Relaxed structures from a DFT study of one CH4 molecule in hydrogenated amorphous silicon carbonitride (SiCN:H) with 39% H (modelled as Si36N22C28H54)

They can include metastable forms, forms that only their symmetry keeps from distorting, and reference structures, such as a clean host or a free molecule. Many lattices were held, and may come from another functional. Learned potentials proposed many of the starting structures, and made any amorphous part.

A cell of the film (28 C, 54 H, 22 N and 36 Si atoms), relaxed in r2SCAN+rVV10:
140
Lattice="11.5693 0.2679 -0.4327 0.2692 11.4984 0.0281 -0.4302 0.0328 11.6362" pbc="T T T"
C 7.867 11.105 0.088
Si 8.81 1.021 0.289
H 8.263 3.435 0.255
C 5.367 6.928 0.307
N 4.954 3.021 0.37
H 0.393 3.494 0.542
H 0.468 5.396 0.551
H 11.411 8.492 0.698
H 3.556 9.774 0.681
C 0.18 2.45 0.754
Si 3.407 3.71 0.924
C 8.008 2.631 0.965
H 11.014 2.741 1.124
Si 3.667 6.821 1.058
H 6.137 6.852 1.081
C 0.725 8.874 1.104
H 4.777 10.853 1.052
C 5.045 0.288 1.214
Si 1.76 1.541 1.167
Si 0.344 10.704 1.172
C 10.163 0.326 1.53
Si 6.269 3.113 1.534
Si 6.972 11.057 1.79
N 1.779 11.451 1.821
H 10.704 1.221 1.868
H 8.576 2.883 1.879
H 6.423 4.545 1.915
C 3.353 5.227 1.942
C 2.897 2.436 2.249
H 4.055 8.945 2.287
H 11.556 6.889 2.396
H 4.27 5.077 2.54
C 3.459 8.043 2.473
Si 4.304 1.275 2.583
Si 1.646 8.46 2.688
N 6.269 9.806 2.826
N 7.782 0.392 2.94
N 5.712 2.24 2.954
H 6.862 9.018 3.091
Si 9.677 11.287 3.203
H 9.624 9.799 3.271
Si 2.108 5.492 3.409
C 0.902 6.905 3.358
Si 2.109 11.342 3.5
H 5.621 6.763 3.646
N 1.451 9.787 3.799
Si 2.078 2.666 3.886
N 1.131 4.118 3.888
C 3.912 11.596 3.916
Si 6.866 1.452 3.974
Si 4.288 7.329 4.021
N 1.03 1.271 4.117
Si 5.334 10.389 4.224
H 7.308 3.628 4.252
H 0.626 7.035 4.414
N 7.717 2.775 4.635
N 3.328 5.923 4.631
H 10.756 5.725 4.663
H 1.156 9.505 4.721
N 10.532 11.732 4.771
Si 11.367 1.587 4.88
N 10.49 3.09 4.893
H 5.437 4.417 4.951
C 5.903 0.389 5.145
Si -0.028 4.22 5.224
H 9.536 8.649 5.235
C 4.737 8.81 5.152
Si 4.155 1.071 5.447
C 3.218 2.78 5.422
Si 4.055 4.54 5.481
H 8.559 5.594 5.513
H 3.858 9.107 5.742
Si 8.949 3.138 5.769
H 5.501 8.472 5.871
H 8.338 9.763 5.917
H 6.506 0.227 6.047
C 9.332 9.325 6.072
H 1.529 10.139 6.212
Si 10.653 10.636 6.211
C 8.651 4.887 6.345
H 0.79 8.519 6.304
N 0.929 4.212 6.67
C 0.79 9.525 6.747
N 0.73 1.449 6.78
H 1.48 5.062 6.807
N 3.806 0.293 6.936
Si 1.898 2.78 6.855
H 7.711 4.915 6.909
H 9.449 5.247 7.005
H 9.3 8.723 6.987
H 4.498 10.864 6.995
N 8.524 2.109 7.159
N 4.068 4.944 7.161
H 7.56 2.447 7.301
H 4.183 5.917 7.425
H 5.49 2.898 7.946
H 7.174 11.018 7.945
C 10.628 11.508 7.9
Si 0.327 0.845 8.335
H 2.883 8.65 8.295
Si 8.807 0.932 8.402
Si 4.315 3.729 8.366
Si 1.664 9.51 8.396
Si 3.291 0.785 8.486
C 2.809 2.621 8.468
H 11.279 5.018 8.732
H 0.758 6.103 8.7
N 7.751 11.341 8.717
C 2.048 11.27 8.88
H 10.864 6.691 9.191
H 9.271 8.624 9.168
H 5.573 1.121 9.31
Si 10.904 10.361 9.425
N 0.183 2.173 9.513
C 0.117 5.712 9.495
H 4.654 4.396 9.638
N 0.616 8.892 9.664
C 4.666 0.71 9.76
H 6.653 9.287 9.841
Si 1.78 2.7 10.039
C 9.401 9.375 9.963
H 5.163 11.149 9.987
H 8.512 2.666 10.068
Si 7.771 10.242 10.099
C 8.992 1.679 10.16
Si 10.793 1.84 10.426
H 3.575 9.467 10.627
Si 1.905 11.272 10.71
H 9.662 8.812 10.865
N 1.998 4.079 11.102
Si 1.049 5.538 11.085
C 0.042 11.296 11.075
H 6.341 0.191 11.222
C 2.307 1.384 11.243
H 5.093 6.149 11.222
Si 1.365 8.525 11.225
C 2.754 9.734 11.303
Si 4.144 1.404 11.422
N 2.002 6.937 11.431
H 5.077 7.912 11.42

A cell of the film with one added CH4 (29 C, 58 H, 22 N and 36 Si atoms), relaxed in r2SCAN+rVV10:
145
Lattice="11.2505 -0.0813 -0.3651 -0.0861 11.3931 0.3412 -0.3669 0.3356 11.7494" pbc="T T T"
Si 7.027 0.372 -0.088
H 9.174 2.797 0.057
C 9.437 3.864 0.075
Si 10.95 8.017 0.122
H 3.553 0.76 0.226
H 1.306 3.09 0.188
H 6.01 1.393 0.287
H 0.142 5.858 0.297
Si 3.993 6.305 0.335
Si 2.51 8.662 0.35
Si 5.412 8.979 0.368
H 9.243 9.577 0.438
N 9.454 8.618 0.689
Si 8.135 7.491 0.928
N 0.977 9.251 0.863
N 2.604 7.084 1.029
H 1.107 1.598 1.133
H 9.523 4.175 1.117
N -0.031 6.458 1.104
C 1.389 2.652 1.184
N 3.902 9.406 1.162
H 6.015 5.156 1.279
H 2.421 2.742 1.528
C 6.595 8.33 1.644
C 5.157 5.685 1.712
H 8.831 11.142 1.706
C 7.752 11.287 1.841
H 0.723 3.174 1.873
H 9.641 6.195 2.041
Si 1.338 6.677 2.138
H 7.743 0.759 2.17
H 4.573 4.94 2.271
N 8.711 6.55 2.282
Si 0.913 9.535 2.555
Si 5.725 7.083 2.849
H 9.311 9.33 2.793
Si 7.089 9.782 2.762
H -0.079 10.603 2.784
Si 3.93 9.303 2.937
H 10.965 4.628 3.003
N 0.532 7.943 3.113
H 2.005 1.099 3.274
N 2.126 5.668 3.264
H 4.167 2.959 3.372
N 2.39 9.917 3.386
H 5.269 11.347 3.378
H 9.683 1.028 3.546
H 9.376 4.161 3.59
H 1.785 4.786 3.641
N 4.203 7.659 3.591
C 8.624 9.204 3.65
C 5.423 10.273 3.563
C 10.442 4.187 3.853
Si 8.576 7.338 3.854
H 10.778 3.153 3.958
N 6.894 6.968 4.155
C 1.858 0.89 4.337
H 5.298 2.026 4.38
C 4.438 2.709 4.406
Si 3.057 6.599 4.43
C 9.349 0.624 4.508
H 8.292 0.888 4.64
H 0.855 1.256 4.588
H 6.067 4.881 4.575
H 5.454 10.144 4.655
Si 0.313 7.973 4.826
Si 9.521 10.163 4.945
Si 1.794 10.485 4.931
H 6.511 6.926 5.095
C 10.015 6.961 5.117
H 9.908 1.136 5.302
Si 2.988 1.967 5.292
Si 4.976 4.254 5.332
C 0.083 9.806 5.323
Si 10.52 5.181 5.431
N 1.904 7.481 5.395
N 1.913 3.28 5.531
N 3.652 5.403 5.559
H 0.991 2.936 5.788
H 8.284 4.511 6.13
Si 2.319 4.63 6.482
C 9.283 4.458 6.588
H 7.905 9.262 6.562
C 8.986 9.477 6.611
C 2.43 9.994 6.613
N 0.757 5.27 6.714
H 5.025 10.712 6.72
H 6.413 2.946 6.767
H 9.509 3.397 6.776
Si 9.89 7.828 6.843
N 3.546 1.359 6.858
C 5.589 3.645 6.999
Si 2.116 8.096 6.99
H 6.784 6.028 7.061
Si 0.625 9.997 7.144
Si 3.726 11.005 7.402
H 0.682 5.965 7.463
H 8.917 0.568 7.568
H 4.259 7.474 7.634
Si 4.222 2.685 7.844
C 0.425 8.232 7.805
H 6.386 8.376 7.949
C 3.029 4.146 8.134
Si 6.354 4.996 8.061
Si 9.307 10.558 8.096
N 9.023 7.02 8.154
C 3.318 7.435 8.204
Si 9.248 5.276 8.256
H 6.406 11.169 8.444
H 2.147 3.801 8.7
C -0.071 10.682 8.74
N 6.045 8.584 8.888
H 6.046 1.769 9.023
H 10.535 4.987 8.967
N 3.814 10.456 9.047
H 7.986 3.423 9.104
C 7.815 4.51 9.122
Si 3.6 5.7 9.063
N 5.335 5.824 9.19
H 0.253 11.639 9.164
C 4.989 1.858 9.304
Si 0.448 8.968 9.523
C 8.429 9.785 9.546
Si 6.617 10.135 9.486
Si 3.503 8.757 9.556
Si 8.859 7.93 9.672
Si 5.928 7.255 10.014
H 4.958 2.557 10.151
N 10.529 8.137 10.183
Si 4.245 11.618 10.276
N 1.971 8.949 10.369
H 8.945 10.269 10.382
H 2.494 1.708 10.466
H 7.646 1.369 10.754
C 2.983 5.416 10.816
Si 7.71 5.08 10.898
H 1.885 5.427 10.856
C 7.63 6.995 10.892
C 2.879 0.807 10.966
H 3.292 4.38 11.021
C 4.517 7.949 10.992
C 5.724 10.719 11.071
H 10.046 4.294 11.344
H 1.959 11.503 11.396
H 6.45 4.583 11.513

A cell of the film with one added CH4 (29 C, 58 H, 22 N and 36 Si atoms), relaxed in r2SCAN+rVV10:
145
Lattice="11.2505 -0.0813 -0.3651 -0.0861 11.3931 0.3412 -0.3669 0.3356 11.7494" pbc="T T T"
Si 7.039 0.367 -0.095
H 9.146 2.81 0.069
C 9.419 3.873 0.087
Si 10.948 8.017 0.121
H 3.57 0.778 0.216
H 6.031 1.399 0.272
H 0.141 5.862 0.291
Si 3.992 6.303 0.336
Si 2.506 8.663 0.349
Si 5.411 8.979 0.366
H 9.246 9.58 0.45
N 9.452 8.617 0.689
Si 8.132 7.491 0.927
N 0.973 9.251 0.864
C 0.659 1.793 0.988
H 1.199 2.744 1.008
N 2.601 7.083 1.027
H 9.493 4.185 1.129
N -0.032 6.457 1.101
H 1.355 0.976 1.175
N 3.899 9.407 1.16
H 6.016 5.162 1.279
H 11.13 1.722 1.387
C 6.593 8.33 1.643
C 5.157 5.687 1.712
H 8.836 11.142 1.713
C 7.755 11.285 1.84
H 9.639 6.195 2.041
Si 1.336 6.675 2.137
H 7.74 0.759 2.167
H 4.575 4.939 2.269
N 8.708 6.548 2.281
Si 0.904 9.529 2.556
Si 5.722 7.084 2.849
H 9.309 9.327 2.795
Si 7.087 9.781 2.761
H -0.101 10.578 2.794
Si 3.925 9.305 2.935
H 10.99 4.571 3.003
N 0.532 7.937 3.114
H 1.956 1.121 3.29
N 2.127 5.662 3.258
H 4.146 2.96 3.369
N 2.383 9.92 3.383
H 5.267 11.348 3.373
H 9.68 1.025 3.549
H 9.379 4.167 3.581
H 1.77 4.792 3.65
N 4.198 7.66 3.589
C 5.419 10.274 3.561
C 8.62 9.201 3.65
C 10.443 4.169 3.858
Si 8.572 7.335 3.853
H 10.745 3.129 3.991
N 6.89 6.968 4.156
C 1.842 0.891 4.353
H 5.289 2.025 4.365
C 4.428 2.707 4.4
Si 3.054 6.598 4.427
C 9.342 0.619 4.509
H 8.283 0.879 4.634
H 0.844 1.243 4.639
H 6.061 4.877 4.564
H 5.449 10.149 4.653
Si 0.311 7.968 4.826
Si 9.519 10.159 4.945
Si 1.789 10.483 4.929
H 6.507 6.925 5.095
C 10.013 6.957 5.115
H 9.894 1.134 5.307
Si 2.984 1.966 5.295
Si 4.972 4.252 5.325
C 0.08 9.801 5.323
Si 10.519 5.176 5.429
N 1.901 7.477 5.394
N 1.911 3.281 5.533
N 3.651 5.403 5.557
H 0.989 2.939 5.795
H 8.282 4.51 6.127
Si 2.319 4.631 6.483
C 9.28 4.456 6.587
H 7.903 9.26 6.564
C 8.985 9.474 6.611
C 2.429 9.99 6.611
N 0.755 5.268 6.716
H 5.024 10.71 6.717
H 6.413 2.948 6.761
H 9.505 3.395 6.775
Si 9.888 7.825 6.842
N 3.545 1.358 6.857
C 5.588 3.646 6.993
Si 2.114 8.092 6.989
H 6.781 6.031 7.061
Si 0.624 9.993 7.143
Si 3.725 11.002 7.4
H 0.678 5.962 7.465
H 8.917 0.567 7.566
H 4.255 7.468 7.639
Si 4.225 2.684 7.841
C 0.423 8.229 7.805
H 6.387 8.371 7.946
C 3.03 4.143 8.135
Si 6.351 4.996 8.059
Si 9.307 10.556 8.094
N 9.021 7.018 8.153
C 3.313 7.432 8.207
Si 9.246 5.274 8.255
H 6.406 11.165 8.439
H 2.147 3.795 8.698
C -0.072 10.681 8.739
N 6.044 8.581 8.883
H 6.057 1.764 9.004
H 10.532 4.984 8.966
N 3.814 10.455 9.046
H 7.982 3.424 9.108
C 7.811 4.511 9.121
Si 3.596 5.695 9.068
N 5.332 5.823 9.19
H 0.254 11.637 9.161
C 5.003 1.856 9.294
Si 0.446 8.967 9.521
C 8.429 9.784 9.543
Si 6.618 10.131 9.482
Si 3.499 8.757 9.556
Si 8.857 7.93 9.67
Si 5.924 7.255 10.012
H 4.98 2.554 10.143
N 10.526 8.136 10.182
Si 4.255 11.619 10.27
N 1.968 8.95 10.369
H 8.942 10.266 10.382
H 2.499 1.71 10.455
H 7.667 1.352 10.747
C 2.989 5.402 10.826
Si 7.704 5.086 10.896
H 1.891 5.379 10.875
C 7.625 6.999 10.89
C 2.893 0.815 10.959
H 3.331 4.374 11.027
C 4.514 7.948 10.99
C 5.729 10.716 11.068
H 10.037 4.29 11.37
H 1.977 11.507 11.396
H 6.441 4.589 11.505
H -0.161 1.99 11.753

A cell of the film with one added CH4 (29 C, 58 H, 22 N and 36 Si atoms), relaxed in r2SCAN+rVV10:
145
Lattice="11.2505 -0.0813 -0.3651 -0.0861 11.3931 0.3412 -0.3669 0.3356 11.7494" pbc="T T T"
Si 6.991 0.379 -0.073
C 9.405 3.879 0.127
Si 10.953 8.015 0.117
H 3.542 0.805 0.201
H 10.471 1.016 0.177
H 9.092 2.829 0.157
H 5.941 1.355 0.33
H 0.141 5.858 0.288
Si 3.999 6.298 0.333
Si 2.514 8.654 0.345
Si 5.413 8.976 0.365
H 9.254 9.582 0.431
N 9.459 8.623 0.686
Si 8.138 7.497 0.925
N 0.983 9.241 0.86
N 2.607 7.075 1.023
N -0.029 6.456 1.096
H 9.476 4.238 1.154
N 3.903 9.401 1.159
H 6.022 5.155 1.279
C 6.596 8.331 1.641
C 5.164 5.683 1.71
H 8.817 11.133 1.689
C 7.742 11.287 1.84
H 9.648 6.206 2.038
Si 1.339 6.673 2.133
H 7.747 0.756 2.175
H 4.58 4.938 2.269
N 8.715 6.555 2.278
Si 0.913 9.53 2.55
Si 5.728 7.081 2.846
H 9.31 9.332 2.79
Si 7.086 9.781 2.763
H -0.081 10.596 2.774
Si 3.93 9.3 2.933
H 10.993 4.566 3.006
N 0.533 7.938 3.109
H 1.98 1.109 3.262
N 2.128 5.662 3.257
H 4.163 2.964 3.367
N 2.39 9.914 3.381
H 5.267 11.343 3.383
H 9.686 1.027 3.544
H 9.378 4.177 3.583
H 1.772 4.792 3.649
N 4.204 7.655 3.586
C 8.623 9.205 3.647
C 5.42 10.268 3.565
C 10.441 4.171 3.861
Si 8.578 7.339 3.851
H 10.732 3.127 3.997
N 6.896 6.967 4.152
C 1.853 0.893 4.328
H 5.298 2.027 4.368
C 4.438 2.71 4.399
Si 3.058 6.596 4.424
C 9.35 0.623 4.505
H 8.292 0.885 4.634
H 0.854 1.252 4.601
H 6.07 4.879 4.572
H 5.449 10.135 4.657
Si 0.315 7.97 4.821
Si 9.523 10.162 4.941
Si 1.795 10.485 4.922
H 6.513 6.927 5.091
C 10.017 6.96 5.113
H 9.905 1.136 5.301
Si 2.989 1.967 5.284
Si 4.979 4.253 5.329
C 0.085 9.803 5.316
Si 10.522 5.179 5.43
N 1.905 7.477 5.39
N 1.915 3.28 5.527
N 3.655 5.402 5.555
H 0.992 2.938 5.784
H 8.289 4.505 6.136
Si 2.322 4.629 6.479
C 9.288 4.458 6.592
H 7.908 9.264 6.562
C 8.99 9.478 6.609
C 2.433 9.992 6.604
N 0.76 5.269 6.713
H 5.029 10.71 6.717
N 3.547 1.358 6.849
H 6.416 2.944 6.763
H 9.521 3.398 6.782
Si 9.892 7.828 6.84
C 5.593 3.643 6.997
Si 2.118 8.093 6.984
H 6.795 6.022 7.061
Si 0.628 9.993 7.135
Si 3.728 11.003 7.395
H 0.684 5.96 7.464
H 8.923 0.573 7.564
H 4.26 7.467 7.632
Si 4.224 2.682 7.838
C 0.428 8.23 7.8
H 6.383 8.381 7.944
C 3.032 4.143 8.13
Si 6.36 4.992 8.062
Si 9.313 10.562 8.092
N 9.025 7.022 8.151
C 3.318 7.431 8.201
Si 9.253 5.278 8.259
H 6.406 11.172 8.441
H 2.149 3.797 8.695
C -0.064 10.683 8.728
H 0.35 0.248 8.803
N 6.045 8.587 8.884
H 6.046 1.762 9.013
H 10.539 4.993 8.973
N 3.812 10.455 9.041
H 7.994 3.424 9.115
C 7.821 4.511 9.128
Si 3.602 5.695 9.062
N 5.338 5.825 9.185
C 4.991 1.854 9.298
Si 0.452 8.969 9.516
C 8.431 9.79 9.541
Si 6.62 10.138 9.483
Si 3.505 8.755 9.551
Si 8.86 7.936 9.667
Si 5.929 7.257 10.009
H 4.965 2.553 10.146
H 9.938 1.591 10.169
N 10.53 8.142 10.177
Si 4.246 11.615 10.271
H 2.47 1.677 10.415
N 1.973 8.945 10.364
H 8.943 10.274 10.379
H 7.572 1.432 10.777
C 2.998 5.398 10.821
Si 7.71 5.09 10.901
H 1.9 5.373 10.871
C 7.631 7.004 10.888
C 2.875 0.807 10.951
C 10.621 1.293 10.968
H 3.343 4.371 11.018
C 4.518 7.946 10.988
C 5.723 10.717 11.068
H -0.276 0.355 11.171
H 0.228 2.049 11.352
H 10.028 4.243 11.415
H 1.973 11.488 11.406
H 6.44 4.6 11.501

A cell of the film with one added CH4 (29 C, 58 H, 22 N and 36 Si atoms), relaxed in r2SCAN+rVV10:
145
Lattice="11.2505 -0.0813 -0.3651 -0.0861 11.3931 0.3412 -0.3669 0.3356 11.7494" pbc="T T T"
H 10.364 3.994 -0.156
Si 7.043 0.369 -0.099
H 9.097 2.805 0.14
Si 10.952 8.021 0.112
C 9.337 3.876 0.189
H 3.589 0.747 0.255
H 6.038 1.405 0.265
H 0.154 5.874 0.275
Si 3.997 6.304 0.328
Si 2.512 8.661 0.341
Si 5.417 8.979 0.361
H 9.246 9.581 0.432
N 9.456 8.622 0.68
Si 8.137 7.495 0.921
N 0.979 9.253 0.854
N 2.606 7.082 1.02
N -0.028 6.46 1.09
H 9.278 4.188 1.233
N 3.905 9.402 1.154
H 6.018 5.155 1.273
C 6.598 8.331 1.638
C 5.162 5.686 1.706
H 8.837 11.144 1.71
C 7.756 11.287 1.837
H 9.645 6.199 2.034
Si 1.338 6.677 2.129
H 7.741 0.76 2.164
H 4.577 4.941 2.265
N 8.715 6.554 2.275
Si 0.914 9.533 2.546
Si 5.73 7.082 2.842
H 9.313 9.329 2.787
Si 7.092 9.782 2.757
H -0.077 10.602 2.774
Si 3.932 9.299 2.929
H 10.975 4.571 3.002
N 0.531 7.942 3.103
H 2.017 1.096 3.248
N 2.127 5.664 3.252
H 4.167 2.966 3.364
N 2.392 9.912 3.378
H 5.27 11.345 3.373
H 9.683 1.029 3.54
H 9.373 4.165 3.598
H 1.765 4.796 3.645
N 4.206 7.655 3.582
C 8.627 9.203 3.644
C 5.424 10.27 3.558
Si 8.579 7.337 3.848
C 10.439 4.169 3.864
H 10.742 3.128 3.994
N 6.897 6.968 4.149
C 1.867 0.892 4.314
H 5.303 2.029 4.365
C 4.443 2.712 4.396
Si 3.059 6.596 4.419
C 9.352 0.623 4.502
H 8.294 0.885 4.637
H 0.865 1.259 4.564
H 6.073 4.882 4.569
H 5.454 10.141 4.649
Si 0.316 7.97 4.817
Si 9.525 10.162 4.937
Si 1.798 10.485 4.92
H 6.514 6.925 5.088
C 10.018 6.958 5.11
H 9.911 1.135 5.297
Si 2.994 1.967 5.28
Si 4.982 4.254 5.325
C 0.087 9.803 5.312
Si 10.525 5.178 5.431
N 1.907 7.477 5.384
N 1.917 3.276 5.527
N 3.655 5.401 5.55
H 0.995 2.932 5.786
H 8.297 4.494 6.149
Si 2.325 4.628 6.476
C 9.299 4.456 6.602
H 7.909 9.263 6.554
C 8.991 9.478 6.603
C 2.434 9.992 6.604
N 0.764 5.268 6.712
H 5.029 10.704 6.721
N 3.554 1.358 6.845
H 6.421 2.947 6.759
H 9.538 3.398 6.797
Si 9.891 7.827 6.835
C 5.597 3.645 6.993
Si 2.12 8.091 6.979
H 6.801 6.023 7.054
Si 0.628 9.987 7.131
Si 3.728 11.003 7.397
H 0.69 5.965 7.459
H 8.93 0.572 7.56
H 4.263 7.474 7.629
Si 4.229 2.683 7.835
C 0.429 8.22 7.794
H 6.386 8.382 7.939
C 3.038 4.145 8.127
Si 6.364 4.996 8.057
N 9.018 7.027 8.147
Si 9.315 10.559 8.087
C 3.321 7.435 8.197
Si 9.258 5.285 8.265
H 6.409 11.175 8.438
H 2.157 3.802 8.695
C -0.065 10.67 8.723
N 6.047 8.59 8.879
H 6.051 1.762 9.008
H 10.544 5.029 8.985
N 3.81 10.462 9.047
H 7.985 3.425 9.105
C 7.824 4.514 9.128
Si 3.606 5.699 9.056
H 0.272 11.619 9.142
N 5.341 5.83 9.177
C 4.996 1.857 9.295
H 0.277 2.315 9.298
Si 3.504 8.759 9.55
Si 0.451 8.962 9.51
C 8.434 9.791 9.538
Si 6.622 10.139 9.478
Si 8.859 7.936 9.665
H 9.975 2.465 9.77
Si 5.929 7.261 10.005
H 4.972 2.56 10.139
N 10.529 8.138 10.174
C -0.219 2.318 10.271
Si 4.252 11.621 10.277
N 1.971 8.945 10.361
H 8.949 10.276 10.374
H 2.527 1.728 10.507
H -0.109 1.342 10.748
H 7.673 1.349 10.741
C 2.993 5.408 10.813
H 0.239 3.081 10.902
Si 7.688 5.085 10.902
H 1.894 5.404 10.853
C 7.628 7.001 10.886
C 2.904 0.817 10.992
H 3.317 4.376 11.015
C 4.519 7.95 10.983
C 5.732 10.719 11.065
H 1.977 11.519 11.414
H 6.399 4.607 11.47

A cell of the film with one added CH4 (29 C, 58 H, 22 N and 36 Si atoms), relaxed in r2SCAN+rVV10:
145
Lattice="11.2505 -0.0813 -0.3651 -0.0861 11.3931 0.3412 -0.3669 0.3356 11.7494" pbc="T T T"
Si 6.945 0.394 -0.057
H 0.126 1.764 0.084
H 9.046 2.837 0.113
C 9.322 3.9 0.129
H 3.479 0.822 0.245
Si 10.854 8.045 0.158
H 5.938 1.427 0.307
H 0.047 5.89 0.327
Si 3.898 6.33 0.374
Si 2.413 8.69 0.387
Si 5.317 9.006 0.405
H 9.151 9.607 0.483
N 9.358 8.646 0.726
N 11.124 6.404 0.773
N 0.88 9.278 0.901
C 0.639 1.883 1.04
H 1.299 2.754 0.99
Si 8.039 7.519 0.965
N 2.507 7.11 1.065
H 1.234 0.992 1.235
H 9.393 4.214 1.171
N 3.806 9.433 1.198
H 5.922 5.186 1.316
H 11.155 1.945 1.47
C 6.499 8.357 1.681
C 5.064 5.713 1.75
H 8.741 11.172 1.753
C 7.659 11.313 1.879
H 9.546 6.224 2.077
H 7.643 0.787 2.205
Si 1.24 6.701 2.174
H 4.482 4.965 2.308
N 8.615 6.577 2.318
H 11.061 10.529 2.466
Si 0.811 9.555 2.594
H 9.215 9.356 2.831
Si 6.993 9.809 2.8
Si 5.63 7.109 2.887
H 10.899 4.592 3.041
Si 3.832 9.329 2.973
N 0.435 7.964 3.151
H 1.93 1.125 3.31
N 2.031 5.689 3.296
H 4.055 2.989 3.409
N 2.291 9.941 3.422
H 5.171 11.373 3.415
H 9.588 1.051 3.585
H 9.286 4.194 3.618
N 4.106 7.684 3.627
C 5.325 10.299 3.601
H 1.676 4.818 3.686
C 8.528 9.229 3.688
C 10.349 4.196 3.896
Si 8.48 7.364 3.891
H 10.648 3.154 4.035
N 6.798 6.995 4.193
C 1.769 0.917 4.371
H 5.199 2.056 4.405
C 4.338 2.738 4.44
C 9.256 0.649 4.547
Si 2.96 6.623 4.465
H 0.765 1.288 4.607
H 5.967 4.912 4.608
H 8.2 0.916 4.682
H 5.356 10.17 4.692
Si 0.218 7.997 4.864
Si 9.426 10.187 4.982
Si 1.698 10.511 4.966
H 6.416 6.951 5.133
C 9.921 6.985 5.153
H 9.819 1.158 5.34
Si 2.895 1.993 5.332
Si 4.879 4.281 5.366
N 1.808 7.505 5.432
C -0.012 9.831 5.361
Si 10.425 5.205 5.466
N 1.817 3.302 5.575
N 3.554 5.428 5.596
H 0.897 2.956 5.838
H 8.187 4.542 6.164
Si 2.224 4.655 6.522
C 9.185 4.485 6.623
H 7.811 9.288 6.601
C 8.892 9.502 6.648
C 2.336 10.018 6.649
H 6.32 2.977 6.8
H 9.408 3.423 6.81
N 0.661 5.295 6.753
H 4.931 10.733 6.755
N 3.456 1.383 6.895
Si 9.795 7.853 6.88
C 5.495 3.674 7.032
Si 2.021 8.12 7.027
H 6.687 6.059 7.1
Si 0.531 10.021 7.18
Si 3.633 11.028 7.437
H 0.585 5.991 7.5
H 8.823 0.594 7.603
H 4.162 7.494 7.677
C 0.33 8.257 7.843
Si 4.133 2.71 7.879
H 6.29 8.398 7.983
Si 6.257 5.024 8.098
Si 9.213 10.584 8.132
C 2.936 4.169 8.174
N 8.928 7.045 8.191
C 3.219 7.458 8.244
Si 9.153 5.301 8.292
H 6.312 11.192 8.477
H 2.054 3.82 8.738
C -0.165 10.708 8.776
H 0.247 0.272 8.857
N 5.95 8.608 8.922
H 5.963 1.791 9.045
H 10.439 5.01 9.003
H 7.887 3.452 9.145
Si 3.502 5.722 9.106
N 3.721 10.481 9.083
C 7.718 4.54 9.159
N 5.237 5.85 9.229
C 4.909 1.882 9.333
Si 6.524 10.158 9.52
Si 3.406 8.783 9.594
Si 0.353 8.995 9.559
C 8.335 9.811 9.581
Si 8.763 7.957 9.707
Si 5.83 7.282 10.05
H 4.884 2.58 10.181
N 10.433 8.164 10.219
Si 4.161 11.645 10.308
N 1.875 8.977 10.406
H 8.848 10.293 10.419
H 2.399 1.729 10.479
H 7.574 1.376 10.784
Si 7.61 5.114 10.934
H 1.796 5.412 10.911
C 2.894 5.429 10.864
C 7.532 7.026 10.928
C 2.799 0.843 10.994
C 4.42 7.975 11.029
H 3.231 4.4 11.064
C 5.635 10.743 11.106
H 9.942 4.313 11.416
H 1.886 11.534 11.447
H 6.347 4.618 11.542
